Relaxed structures from a DFT study of interstitial O near the interface of amorphous HfO2 on amorphous InGaZn4O7

They can include metastable forms and reference structures, such as a clean host or a free molecule. Learned potentials proposed many of the starting structures, and made any amorphous part.

A periodic cell (Ga11Hf40In11O158Zn44, net moment 2 μB), relaxed in r2SCAN:
264
Lattice="11 0 0 0 11 0 0 0 26.5684" pbc="T T T"
O 4.392 8.601 0.112
O 2.947 6.46 0.64
O 10.95 7.121 0.563
In 1.485 2.535 0.826
O 6.759 8.964 0.925
O 9.706 9.498 0.896
Zn 0.127 10.806 1.043
Zn 7.333 7.109 1.12
O 6.165 5.553 1.318
Zn 5.894 1.792 1.443
Zn 2.856 8.365 1.429
O 1.864 9.975 1.364
O 1.279 4.488 1.46
O 5.174 10.975 1.522
In 7.972 10.509 1.601
O 10.853 1.589 2.009
Zn 4.416 6.02 1.971
Zn 3.315 0.058 2.109
Zn 10.157 7.931 2.189
O 7.796 1.448 2.308
O 2.627 1.862 2.448
Zn 5.517 9.134 2.518
O 5.396 3.245 2.585
O 8.892 4.138 2.666
Zn 6.917 4.371 2.698
Ga 9.293 2.374 2.765
O 8.412 7.264 2.785
O 4.202 7.803 2.863
Zn 1.456 5.181 3.208
O 3.439 5.413 3.593
O 7.021 9.96 3.582
Zn 0.979 1.843 3.69
In 3.725 3.215 3.733
O 0.101 6.515 3.652
O 10.245 9.183 3.916
O 3.957 10.591 3.978
In 9.029 5.72 4.12
Zn 5.753 0.229 4.388
O 1.703 3.522 4.423
O 9.948 1.895 4.506
Zn 8.187 8.706 4.461
O 7.082 4.891 4.619
Ga 3.58 7.03 4.619
O 2.168 8.367 4.551
Zn 10.122 10.96 4.7
Ga 0.39 7.961 4.774
O 5.017 2.062 5.024
O 1.249 0.31 5.064
Ga 2.718 10.042 5.15
Zn 6.357 3.367 5.464
O 8.258 7.211 5.666
O 5.038 7.405 5.681
Zn 1.033 4.699 5.893
O 10.032 4.971 5.86
Zn 9.548 3.077 6.105
Zn 6.497 6.155 6.085
O 8.852 10.415 6.069
O 2.376 6.099 6.197
O 5.965 10.844 6.388
Ga 1.167 1.375 6.61
O 0.083 7.957 6.583
O 7.751 2.43 6.724
Zn 4.662 1.331 6.769
O 5.332 4.504 6.844
Zn 5.298 8.971 6.796
Ga 7.647 0.513 6.923
O 0.456 3.021 6.924
O 3.253 9.501 6.872
In 9.438 6.586 7.318
Zn 10.151 9.593 7.314
O 2.835 1.145 7.359
Zn 3.697 5.307 7.471
Zn 2.005 7.687 7.541
O 0.078 0.32 7.674
O 7.594 5.572 7.97
In 6.562 3.695 8.411
O 6.239 8.363 8.412
Ga 2.647 10.498 8.446
O 5.196 2.062 8.509
O 7.654 0.282 8.735
Zn 0.668 3.94 8.715
O 10.681 5.614 8.719
O 3.505 6.881 8.712
O 9.318 8.438 8.7
O 2.609 4.201 8.932
O 1.456 9.122 8.854
Zn 3.304 2.412 9.209
Ga 0.225 0.983 9.401
Zn 5.741 0.579 9.6
In 6.692 6.514 9.614
Zn 4.521 8.372 9.601
O 4.18 10.315 9.586
O 2.029 0.843 9.788
O 10.671 2.654 9.789
In 7.635 9.38 9.825
O 5.352 4.897 9.986
In 10.835 8.985 10.195
O 10.063 10.963 10.344
Zn 8.284 1.358 10.425
O 7.368 3.121 10.392
In 3.332 5.658 10.488
Ga 10.25 5.939 10.45
O 8.405 6.14 10.866
O 6.157 8.077 10.937
O 6.881 0.049 11.098
O 4.038 2.12 11.08
O 0.403 7.207 11.082
O 3.513 7.762 11.289
Zn 5.572 3.384 11.354
In 3.304 0.014 11.491
O 8.958 8.95 11.48
Zn 8.409 4.276 11.608
Zn 10.748 2.66 11.748
O 10.408 4.58 11.704
O 1.498 10.017 11.961
O 2.263 4.703 12.081
Zn 1.857 8.14 12.125
O 9.099 1.617 12.311
Zn 2.659 2.788 12.272
Zn 9.525 10.668 12.259
O 4.492 6.163 12.456
Zn 8.372 7.441 12.506
Ga 5.139 7.952 12.591
O 4.74 9.873 12.666
O 1.027 1.895 12.946
Zn 6.496 10.776 12.957
Zn 0.555 5.486 13.053
O 5.287 3.853 13.236
O 3.674 0.912 13.535
O 8.201 4.125 13.541
O 6.694 7.161 13.459
Zn 3.522 5.025 13.702
O 1.484 7.15 13.707
Zn 1.072 10.891 13.73
Zn 6.5 5.214 13.82
O 9.633 6.655 13.83
O 6.609 1.563 13.879
Ga 8.307 2.296 13.889
O 10.233 9.966 13.91
O 3.006 3.103 14.301
Zn 10.784 8.117 14.344
O 7.21 9.636 14.357
O 10.957 4.262 14.624
Hf 4.9 2.265 14.729
O 4.554 8.182 14.653
Zn 4.143 10.219 14.651
O 2.232 9.71 14.888
Hf 1.144 2.676 14.973
O 9.375 1.544 15.2
Hf 9.279 5.25 15.287
Hf 2.623 7.673 15.385
Hf 8.812 10.318 15.429
O 3.055 5.691 15.491
Hf 6.596 7.852 15.523
O 1.006 0.837 15.583
O 7.263 5.877 15.581
O 4.809 0.636 16.005
O 5.072 3.733 16.099
O 0.694 7.877 16.123
O 8.535 8.321 16.123
O 8.197 3.748 16.204
O 7.604 0.456 16.605
O 10.326 9.95 16.683
O 1.881 3.271 16.776
Hf 1.379 10.232 16.863
O 5.389 6.558 17.001
O 5.914 9.096 17.02
O 9.808 5.984 17.068
O 2.974 8.743 17.136
Hf 8.774 2.093 17.226
Hf 3.38 4.634 17.211
Hf 6.623 4.727 17.362
Hf 10.198 7.953 17.503
Hf 5.875 0.056 17.68
O 1.971 0.67 18.078
O 10.281 3.495 18.054
Hf 4.511 7.919 18.182
O 10.17 1.005 18.313
O 7.274 2.858 18.332
O 2.992 6.253 18.388
Hf 0.926 2.272 18.51
O 4.926 4.298 18.537
O 0.541 9.236 18.629
O 7.708 5.821 18.72
O 8.839 8.643 18.94
O 4.725 9.884 18.974
O 7.467 0.252 19.067
O 5.106 1.5 19.211
O 2.333 3.812 19.178
Hf 9.594 5.105 19.165
O 0.197 6.672 19.205
Hf 9.327 10.609 19.593
O 5.644 7.415 19.843
Hf 4.209 3.243 20.104
Hf 1.81 5.66 20.11
Hf 7.217 2.003 20.329
Hf 7.682 7.679 20.293
O 8.661 3.633 20.387
Hf 1.133 8.855 20.449
O 0.642 2 20.506
O 2.425 10.364 20.637
Hf 4.39 10.991 20.573
O 2.708 7.546 20.71
O 10.945 4.649 20.76
O 8.983 1.133 20.861
O 8.967 6.378 20.95
O 10.868 10.362 21.042
O 5.911 3.427 21.122
O 3.366 1.695 21.2
O 3.531 4.941 21.231
O 8.349 9.515 21.294
O 6.174 0.536 21.461
Hf 10.024 2.753 21.573
Hf 4.705 7.368 21.689
Hf 1.602 0.789 21.888
O 4.742 9.437 21.881
O 10.967 7.947 22.042
O 6.73 7.965 22.165
O 1.39 5.879 22.344
Hf 10.194 5.894 22.495
O 5.746 5.876 22.646
O 7.85 2.539 22.687
Hf 6.631 10.019 22.704
O 1.672 3.118 22.885
Hf 9.935 9.865 22.875
O 10.828 1.133 22.968
Hf 6.528 4.061 23
O 1.534 9.705 23.021
O 10.287 3.935 23.225
Hf 2.879 4.564 23.153
O 3.596 7.341 23.384
O 8.271 5.476 23.47
Hf 1.558 7.671 23.452
O 4.602 3.457 23.627
O 8.306 10.879 23.562
O 2.414 0.927 23.803
O 8.869 8.25 23.778
Hf 7.117 7.079 24.11
O 5.728 0.603 24.251
Hf 0.488 2.455 24.515
O 10.963 6.722 24.489
O 6.098 8.903 24.501
Hf 7.75 1.489 24.656
O 2.447 5.672 24.822
O 10.749 9.719 24.804
Hf 4.074 1.855 24.867
Zn 9.114 4.141 24.921
O 7.162 3.56 24.995
Hf 1.834 10.407 25.047
O 9.527 2.093 25.146
O 5.608 6.104 25.254
O 2.122 8.385 25.286
O 2.377 2.94 25.52
Hf 3.912 7.137 25.467
O 10.967 4.115 25.743
Hf 9.852 8.106 25.661
O 3.667 0.02 25.801
O 8.185 7.017 25.924
O 0.82 0.905 26.053
Hf 5.566 10.172 26.071
O 7.291 0.374 26.321
Zn 5.896 4.392 26.289
O 5.075 2.608 26.405
Hf 1.085 5.659 26.39

A periodic cell (Ga11Hf40In11O158Zn44, charge -1, net moment 1 μB), relaxed in r2SCAN:
264
Lattice="11 0 0 0 11 0 0 0 26.5684" pbc="T T T"
O 4.383 8.606 0.116
O 2.944 6.459 0.644
O 10.95 7.115 0.562
In 1.489 2.519 0.828
O 6.762 8.949 0.911
O 9.704 9.489 0.893
Zn 0.128 10.792 1.038
Zn 7.341 7.095 1.113
O 6.174 5.538 1.319
Zn 5.912 1.776 1.422
Zn 2.85 8.354 1.438
O 1.858 9.963 1.384
O 1.283 4.473 1.452
O 5.183 10.961 1.524
In 7.971 10.491 1.601
O 10.864 1.571 2.01
Zn 4.424 6.009 1.955
Zn 3.323 0.039 2.102
Zn 10.154 7.92 2.184
O 7.807 1.426 2.319
O 2.64 1.841 2.44
Zn 5.524 9.109 2.509
O 5.425 3.214 2.588
O 8.912 4.116 2.657
Zn 6.937 4.352 2.685
Ga 9.305 2.352 2.768
O 8.416 7.243 2.778
O 4.207 7.784 2.856
Zn 1.471 5.161 3.198
O 3.456 5.382 3.565
O 0.111 6.491 3.639
O 7.03 9.932 3.575
Zn 0.994 1.812 3.687
In 3.742 3.192 3.717
O 10.255 9.161 3.906
O 3.965 10.569 3.968
In 9.042 5.702 4.111
Zn 5.763 0.206 4.371
O 1.717 3.495 4.401
O 9.959 1.865 4.505
O 2.178 8.35 4.529
Zn 8.202 8.705 4.491
O 7.103 4.859 4.608
Ga 3.58 6.996 4.607
Zn 10.137 10.931 4.714
Ga 0.403 7.939 4.755
O 5.022 2.032 5.013
O 1.259 0.282 5.058
Ga 2.731 10.017 5.143
Zn 6.373 3.329 5.438
O 8.273 7.185 5.662
O 5.049 7.367 5.657
O 10.04 4.946 5.848
Zn 1.036 4.671 5.864
Zn 9.558 3.049 6.099
O 2.385 6.068 6.123
Zn 6.515 6.128 6.067
O 8.864 10.352 6.067
O 5.979 10.805 6.363
Ga 1.178 1.347 6.605
O 0.102 7.926 6.564
O 7.766 2.383 6.703
Zn 4.674 1.286 6.755
O 5.357 4.472 6.819
Zn 5.3 8.93 6.788
Ga 7.659 0.461 6.915
O 0.471 2.999 6.896
O 3.265 9.474 6.86
O 2.845 1.109 7.347
In 9.462 6.57 7.316
Zn 10.195 9.566 7.346
Zn 3.713 5.285 7.392
Zn 2 7.667 7.512
O 0.033 0.34 7.649
O 7.63 5.513 7.939
In 6.584 3.639 8.378
O 6.248 8.315 8.381
O 5.221 2.017 8.48
Ga 2.667 10.462 8.459
O 3.484 6.848 8.613
O 7.654 0.236 8.726
Zn 0.678 3.913 8.682
O 10.71 5.591 8.705
O 9.357 8.4 8.709
O 1.417 9.12 8.798
O 2.624 4.149 8.855
Zn 3.297 2.355 9.192
Ga 0.233 0.975 9.385
Zn 5.727 0.538 9.608
In 6.741 6.448 9.575
Zn 4.527 8.302 9.577
O 4.187 10.253 9.588
O 2.025 0.787 9.77
O 10.713 2.653 9.794
In 7.664 9.338 9.808
O 5.358 4.872 9.985
O 7.415 3.103 10.344
In 10.896 8.995 10.253
O 10.064 10.973 10.332
Zn 8.293 1.324 10.413
In 3.316 5.585 10.377
Ga 10.312 5.916 10.447
O 8.462 6.105 10.86
O 6.276 7.975 10.889
O 4.053 2.05 11.004
O 6.886 0.015 11.099
O 0.483 7.175 11.057
O 3.649 7.523 11.243
Zn 5.604 3.297 11.286
O 9.027 8.953 11.455
In 3.346 10.98 11.549
Zn 8.457 4.241 11.606
O 10.478 4.572 11.718
Zn 10.824 2.648 11.755
O 1.52 9.942 11.942
O 2.423 4.728 12.096
Zn 2.023 8.074 12.062
O 9.119 1.643 12.296
Zn 9.511 10.687 12.252
Zn 2.843 2.754 12.407
Zn 8.449 7.42 12.452
Ga 5.188 7.874 12.464
O 4.713 9.687 12.623
Zn 6.352 10.777 12.937
O 1.084 1.899 12.971
O 5.265 3.556 13.139
Zn 0.62 5.51 13.057
O 5.044 6.152 13.112
O 3.757 0.927 13.494
O 8.168 4.116 13.53
O 6.878 7.778 13.515
Zn 3.566 5.105 13.737
O 1.537 7.185 13.695
Zn 1.089 10.93 13.719
O 9.683 6.676 13.792
Ga 8.298 2.28 13.878
Zn 6.37 4.999 13.901
O 10.225 10.007 13.909
O 6.656 1.469 13.974
Zn 10.829 8.158 14.296
O 2.982 3.253 14.41
O 7.121 9.748 14.419
O 10.941 4.302 14.621
Zn 4.117 10.262 14.644
Hf 4.86 2.207 14.686
O 4.54 8.301 14.947
O 2.187 9.766 14.917
Hf 1.154 2.736 14.986
O 9.375 1.578 15.212
Hf 9.252 5.298 15.251
Hf 2.618 7.742 15.422
Hf 8.817 10.359 15.443
O 7.214 5.908 15.467
O 1.009 0.9 15.626
O 3.023 5.777 15.562
Hf 6.515 7.87 15.596
O 5.097 3.797 16.047
O 4.799 0.65 16.081
O 0.655 7.933 16.117
O 8.527 8.361 16.099
O 8.191 3.803 16.214
O 7.619 0.47 16.643
O 10.301 10.01 16.699
O 1.84 3.317 16.833
Hf 1.355 10.284 16.884
O 9.77 6.018 17.046
O 5.422 6.566 17.058
Hf 8.776 2.134 17.217
Hf 3.377 4.643 17.18
O 2.901 8.773 17.228
O 5.987 9.097 17.16
Hf 6.598 4.735 17.343
Hf 10.155 7.987 17.472
Hf 5.875 0.07 17.708
O 1.958 0.698 18.125
O 10.263 3.53 18.066
Hf 4.489 7.949 18.204
O 10.152 1.045 18.332
O 7.265 2.865 18.331
O 3.008 6.241 18.418
Hf 0.915 2.304 18.523
O 4.919 4.275 18.521
O 7.697 5.848 18.729
O 0.451 9.289 18.658
O 8.807 8.659 18.935
O 4.68 9.91 19
O 7.462 0.252 19.104
O 2.321 3.812 19.232
Hf 9.58 5.13 19.165
O 0.197 6.683 19.201
O 5.116 1.513 19.252
Hf 9.333 10.617 19.587
O 5.616 7.421 19.855
Hf 4.202 3.254 20.104
Hf 1.812 5.676 20.102
Hf 7.209 2.004 20.327
Hf 7.662 7.675 20.27
O 8.643 3.646 20.394
Hf 1.114 8.865 20.444
O 0.623 2.018 20.528
Hf 4.378 0.004 20.6
O 2.696 7.566 20.717
O 2.41 10.371 20.653
O 10.923 4.668 20.772
O 8.977 1.137 20.874
O 8.958 6.396 20.952
O 5.906 3.436 21.132
O 10.863 10.377 21.061
O 3.351 1.71 21.21
O 3.548 4.977 21.24
O 8.348 9.517 21.306
O 6.169 0.542 21.487
Hf 10.001 2.762 21.578
Hf 4.693 7.367 21.696
Hf 1.586 0.802 21.887
O 4.736 9.438 21.897
O 10.958 7.955 22.043
O 6.723 7.958 22.158
O 1.387 5.887 22.347
Hf 10.193 5.895 22.482
O 7.851 2.543 22.704
O 5.736 5.882 22.676
Hf 6.637 10.009 22.696
O 1.675 3.133 22.902
Hf 9.923 9.871 22.877
O 10.822 1.139 22.987
Hf 6.523 4.062 23
O 1.528 9.709 23.031
Hf 2.883 4.58 23.15
O 10.283 3.938 23.234
O 3.585 7.343 23.393
Hf 1.549 7.678 23.45
O 8.264 5.476 23.463
O 4.598 3.461 23.636
O 8.297 10.88 23.577
O 2.415 0.93 23.802
O 8.856 8.252 23.784
Hf 7.109 7.075 24.106
O 5.718 0.609 24.271
Hf 0.478 2.466 24.518
O 10.961 6.723 24.488
O 6.094 8.903 24.502
Hf 7.744 1.494 24.66
O 2.448 5.667 24.83
O 10.74 9.715 24.807
Hf 4.065 1.856 24.867
Zn 9.103 4.151 24.921
O 7.154 3.564 25.001
Hf 1.825 10.409 25.039
O 9.517 2.099 25.16
O 5.601 6.114 25.273
O 2.113 8.387 25.289
O 2.366 2.937 25.53
Hf 3.903 7.143 25.471
O 10.952 4.122 25.747
Hf 9.849 8.098 25.655
O 3.655 0.021 25.81
O 8.189 6.994 25.919
O 0.812 0.9 26.053
Hf 5.559 10.174 26.067
O 7.28 0.385 26.335
Zn 5.884 4.391 26.285
O 5.058 2.611 26.413
Hf 1.081 5.651 26.388

A periodic cell (Ga11Hf40In11O158Zn44, charge +1, net moment 1 μB), relaxed in r2SCAN:
264
Lattice="11 0 0 0 11 0 0 0 26.5684" pbc="T T T"
O 4.389 8.59 0.114
O 10.934 7.101 0.56
O 2.934 6.465 0.666
In 1.413 2.525 0.839
O 6.736 8.948 0.943
O 9.695 9.469 0.891
Zn 0.097 10.79 1.03
Zn 7.332 7.104 1.125
O 1.874 9.981 1.227
O 6.158 5.551 1.323
Zn 5.927 1.762 1.436
Zn 2.851 8.364 1.439
O 1.257 4.48 1.476
O 5.162 10.977 1.488
In 7.973 10.468 1.622
O 10.816 1.557 2.009
Zn 4.409 6.015 1.978
Zn 3.301 0.058 2.068
Zn 10.144 7.905 2.189
O 7.772 1.42 2.304
O 2.594 1.837 2.439
O 5.352 3.232 2.508
Zn 5.496 9.13 2.535
O 8.858 4.114 2.663
Zn 6.884 4.347 2.702
Ga 9.264 2.353 2.774
O 8.398 7.254 2.785
O 4.182 7.796 2.868
Zn 1.456 5.18 3.216
O 3.446 5.386 3.582
O 0.089 6.511 3.639
O 7.011 9.947 3.589
Zn 0.957 1.824 3.691
In 3.706 3.189 3.711
O 10.235 9.18 3.905
O 3.956 10.575 3.936
In 9.006 5.708 4.109
Zn 5.745 0.222 4.388
O 1.691 3.502 4.405
O 9.927 1.872 4.504
O 2.159 8.377 4.541
Zn 8.189 8.718 4.496
O 7.048 4.874 4.607
Ga 3.554 7.011 4.618
Zn 10.123 10.941 4.726
Ga 0.382 7.959 4.756
O 5.013 2.055 4.999
O 1.253 0.303 5.061
Ga 2.728 10.044 5.137
Zn 6.357 3.348 5.485
O 8.242 7.198 5.664
O 5.016 7.381 5.69
O 10.005 4.956 5.837
Zn 0.999 4.682 5.86
Zn 9.53 3.061 6.098
O 2.344 6.087 6.104
Zn 6.486 6.141 6.076
O 8.855 10.371 6.087
O 5.97 10.837 6.383
Ga 1.172 1.37 6.604
O 0.077 7.946 6.567
O 7.742 2.412 6.718
Zn 4.67 1.333 6.765
O 5.307 4.47 6.85
Zn 5.295 8.96 6.789
Ga 7.657 0.495 6.921
O 0.437 3.01 6.889
O 3.276 9.533 6.86
In 9.434 6.577 7.308
O 2.839 1.166 7.364
Zn 3.666 5.311 7.358
Zn 10.186 9.587 7.365
Zn 1.934 7.701 7.493
O 0.056 0.343 7.66
O 7.57 5.558 7.928
In 6.532 3.694 8.431
O 5.214 2.029 8.516
O 6.174 8.366 8.466
Ga 2.666 10.522 8.456
O 3.395 6.872 8.592
O 7.677 0.278 8.737
Zn 0.607 3.891 8.677
O 10.666 5.575 8.678
O 9.367 8.407 8.727
O 1.445 9.165 8.804
O 2.562 4.161 8.861
Zn 3.306 2.397 9.209
Ga 0.225 0.967 9.397
Zn 4.42 8.33 9.475
Zn 5.768 0.52 9.592
In 6.74 6.525 9.58
O 4.179 10.292 9.619
O 2.03 0.846 9.802
O 10.621 2.627 9.784
In 7.764 9.39 9.841
O 5.322 4.985 10.022
In 3.221 5.607 10.321
In 10.966 8.98 10.292
O 10.087 10.926 10.338
Zn 8.267 1.411 10.417
O 7.348 3.171 10.411
Ga 10.329 5.952 10.425
O 8.484 6.108 10.819
O 0.657 7.12 10.913
O 6.51 8.03 11.012
O 6.936 0.031 11.111
O 4.044 2.199 11.059
O 3.787 7.494 11.23
Zn 5.552 3.453 11.364
In 3.36 0.067 11.547
O 9.109 8.891 11.514
Zn 8.475 4.297 11.616
Zn 10.784 2.646 11.739
O 10.512 4.59 11.69
O 1.607 9.915 11.954
Zn 2.104 8.039 12.096
O 2.497 4.841 12.167
Zn 9.479 10.687 12.229
O 9.102 1.649 12.288
Zn 2.758 2.819 12.405
Zn 8.211 7.429 12.433
Ga 5.214 8.03 12.377
O 4.774 9.811 12.684
O 1.053 1.934 12.964
Zn 0.655 5.453 13.024
Zn 6.45 10.822 12.976
O 5.191 4.056 13.217
O 3.724 1.023 13.47
O 8.229 4.142 13.545
O 6.476 7.103 13.467
O 1.298 7.191 13.633
Zn 1.082 10.912 13.702
O 6.578 1.645 13.828
Zn 3.58 5.137 13.85
O 3.936 7.509 13.834
Ga 8.303 2.316 13.867
Zn 6.552 5.161 13.938
O 9.406 6.71 13.873
O 10.239 10.046 13.88
Zn 10.639 8.148 14.181
O 7.251 9.604 14.299
O 2.964 3.265 14.419
O 10.974 4.341 14.624
Zn 4.04 10.38 14.61
Hf 4.835 2.289 14.689
O 2.208 9.743 14.918
Hf 1.145 2.737 14.997
O 4.518 8.238 14.992
O 9.357 1.565 15.186
Hf 9.309 5.299 15.333
Hf 2.4 7.691 15.383
Hf 8.808 10.38 15.386
Hf 6.653 7.868 15.519
O 1.025 0.885 15.588
O 2.968 5.763 15.618
O 7.291 5.905 15.621
O 4.772 0.731 16.026
O 0.517 7.824 16.036
O 5.074 3.802 16.082
O 8.213 3.787 16.224
O 8.507 8.384 16.17
O 7.566 0.484 16.557
O 10.312 9.997 16.615
O 1.813 3.306 16.847
O 5.833 9.119 16.93
Hf 1.344 10.315 16.892
O 5.428 6.546 17.052
Hf 8.755 2.104 17.217
Hf 3.36 4.621 17.237
O 9.783 6.019 17.172
O 2.798 8.715 17.21
Hf 6.593 4.735 17.375
Hf 10.124 8.023 17.486
Hf 5.854 0.071 17.651
O 1.966 0.715 18.113
O 10.243 3.513 18.09
Hf 4.454 7.918 18.131
O 10.15 1.021 18.308
O 7.249 2.845 18.324
O 3.005 6.227 18.443
Hf 0.895 2.303 18.543
O 4.912 4.25 18.558
O 0.344 9.377 18.64
O 7.667 5.824 18.803
O 8.754 8.635 18.937
O 4.711 9.871 18.93
O 7.473 0.235 19.022
O 5.093 1.476 19.217
O 2.326 3.788 19.243
Hf 9.559 5.103 19.212
O 0.282 6.829 19.338
Hf 9.341 10.583 19.579
O 5.591 7.428 19.815
Hf 4.189 3.202 20.119
Hf 1.831 5.656 20.144
Hf 7.197 1.957 20.281
Hf 7.64 7.619 20.267
O 8.629 3.612 20.398
Hf 1.054 8.748 20.377
O 0.626 1.976 20.544
O 2.389 10.278 20.588
Hf 4.352 10.932 20.55
O 10.938 4.649 20.75
O 2.689 7.545 20.757
O 8.96 1.1 20.855
O 8.962 6.365 20.996
O 5.905 3.362 21.136
O 10.868 10.318 21.062
O 3.337 1.625 21.21
O 3.591 4.988 21.222
O 8.344 9.489 21.301
O 6.16 0.49 21.429
Hf 9.995 2.715 21.582
Hf 4.688 7.329 21.659
Hf 1.577 0.683 21.859
O 4.714 9.401 21.883
O 6.708 7.936 22.142
O 10.965 7.945 22.061
O 1.392 5.873 22.355
Hf 10.223 5.878 22.514
O 5.788 5.839 22.634
O 7.893 2.514 22.737
Hf 6.623 9.985 22.666
Hf 9.911 9.802 22.86
O 10.835 1.137 22.968
O 1.779 3.202 22.982
Hf 6.535 4.016 22.975
O 1.579 9.71 23.052
O 10.334 3.91 23.212
Hf 2.972 4.656 23.167
O 3.595 7.217 23.38
Hf 1.575 7.685 23.434
O 8.279 5.384 23.548
O 4.637 3.446 23.638
O 8.298 10.816 23.578
O 8.877 8.163 23.746
O 2.363 0.939 23.816
Hf 7.106 7.05 24.089
O 5.741 0.592 24.237
Hf 0.566 2.439 24.487
O 10.99 6.696 24.491
O 6.098 8.87 24.489
Hf 7.753 1.417 24.659
Hf 4.04 1.82 24.795
O 10.744 9.666 24.788
Zn 9.14 4.069 24.883
O 2.482 5.614 24.891
O 7.138 3.488 25.034
O 9.525 2.12 25.134
Hf 1.826 10.384 25.088
O 5.603 6.077 25.245
O 2.143 8.355 25.271
Hf 3.904 7.115 25.487
O 2.455 2.855 25.619
O 0.02 4.064 25.742
Hf 9.847 8.065 25.654
O 3.687 0.006 25.76
O 8.158 7.015 25.92
O 0.778 0.891 26.035
Hf 5.574 10.14 26.06
O 7.311 0.324 26.323
O 5.207 2.601 26.349
Zn 5.919 4.426 26.294
Hf 1.088 5.642 26.406
